Relaxed structures from a DFT study of a 4-layer stack of InSe in AbbA BccB CaaC BccB stacking; sites lettered from the bottom, anions in capitals

They can include metastable forms, forms that only their symmetry keeps from distorting, and reference structures, such as a clean host or a free molecule. Many lattices were held, and may come from another functional.

A free-standing sheet (8 In and 8 Se atoms), relaxed in r2SCAN+rVV10:
16
Lattice="3.4685 -2.0026 0 3.4685 2.0026 0 0 0 45" pbc="T T F"
Se 0 0 7.123
In 2.312 0 8.403
In 2.312 0 11.191
Se 0 0 12.471
Se 2.312 0 15.595
In 4.625 0 16.874
In 4.625 0 19.662
Se 2.312 0 20.941
Se 4.625 0 24.06
In 0 0 25.338
In 0 0 28.126
Se 4.625 0 29.405
Se 2.312 0 32.529
In 4.625 0 33.809
In 4.625 0 36.597
Se 2.312 0 37.877

A free-standing sheet (8 In and 8 Se atoms), relaxed in rev-vdW-DF2:
16
Lattice="3.4942 -2.0174 0 3.4942 2.0174 0 0 0 46" pbc="T T F"
Se 0 0 7.673
In 2.329 0 8.972
In 2.329 0 11.777
Se 0 0 13.079
Se 2.329 0 16.09
In 4.659 0 17.39
In 4.659 0 20.195
Se 2.329 0 21.497
Se 4.659 0 24.505
In 0 0 25.805
In 0 0 28.61
Se 4.659 0 29.909
Se 2.329 0 32.921
In 4.659 0 34.223
In 4.659 0 37.028
Se 2.329 0 38.327

A free-standing sheet (8 In and 8 Se atoms), relaxed in optB86b-vdW:
16
Lattice="3.4831 -2.011 0 3.4831 2.011 0 0 0 46" pbc="T T F"
Se 0 0 7.663
In 2.322 0 8.967
In 2.322 0 11.766
Se 0 0 13.073
Se 2.322 0 16.086
In 4.644 0 17.39
In 4.644 0 20.189
Se 2.322 0 21.496
Se 4.644 0 24.505
In 0 0 25.81
In 0 0 28.609
Se 4.644 0 29.914
Se 2.322 0 32.927
In 4.644 0 34.234
In 4.644 0 37.032
Se 2.322 0 38.337

A free-standing sheet (8 In and 8 Se atoms), relaxed in LDA:
16
Lattice="3.422 -1.9757 0 3.422 1.9757 0 0 0 45" pbc="T T F"
Se 0 0 7.574
In 2.281 0 8.856
In 2.281 0 11.598
Se 0 0 12.885
Se 2.281 0 15.752
In 4.563 0 17.037
In 4.563 0 19.781
Se 2.281 0 21.067
Se 4.563 0 23.934
In 0 0 25.219
In 0 0 27.963
Se 4.563 0 29.248
Se 2.281 0 32.114
In 4.563 0 33.401
In 4.563 0 36.143
Se 2.281 0 37.425
